Relaxed surfaces of MgNi3O4 (I4/mmm)

Miller indices refer to the conventional cell with roughly a = 4.2 Å, c = 8.4 Å. A slab's termination, or an adsorbate's site, needn't be the most stable one. Unless it was free, the lattice is the bulk crystal's, which may come from another functional.

A (001) slab (6 Mg, 18 Ni and 24 O atoms), relaxed in r2SCAN+U with the first 16 atoms held:
48
Lattice="5.9183 0 0 0 5.9225 0 0 0 24.7767" pbc="T T F"
Ni 0.011 0 11.342
Mg 2.971 0 11.342
O 1.491 1.481 11.342
O 4.45 1.481 11.342
Mg 0.011 2.961 11.342
Ni 2.971 2.961 11.342
O 1.491 4.442 11.342
O 4.45 4.442 11.342
O 0.014 0 13.433
O 2.972 0 13.434
Ni 1.493 1.481 13.434
Ni 4.452 1.48 13.434
O 0.012 2.961 13.434
O 2.973 2.961 13.433
Ni 1.493 4.442 13.434
Ni 4.452 4.442 13.434
Mg 0.005 0 7.201
Ni 2.961 0 7.199
O 1.484 1.481 7.15
O 4.444 1.481 7.15
Ni 0.002 2.961 7.199
Mg 2.964 2.961 7.201
O 1.484 4.442 7.15
O 4.444 4.442 7.15
O 2.971 0 9.247
Ni 1.489 1.48 9.243
Ni 4.448 1.481 9.243
O 0.012 2.961 9.247
Ni 1.489 4.443 9.243
Ni 4.448 4.441 9.243
O 0.008 0 9.262
O 2.967 2.961 9.262
Mg 0.015 0 15.531
Ni 2.974 0 15.531
O 1.494 1.481 15.522
O 4.454 1.48 15.522
Ni 0.015 2.961 15.531
Mg 2.974 2.961 15.531
O 1.494 4.441 15.522
O 4.454 4.442 15.522
O 0.019 0 17.609
O 2.979 0 17.604
Ni 1.5 1.479 17.587
Ni 4.459 1.482 17.587
O 0.02 2.961 17.604
O 2.978 2.961 17.609
Ni 1.5 4.443 17.587
Ni 4.459 4.441 17.587
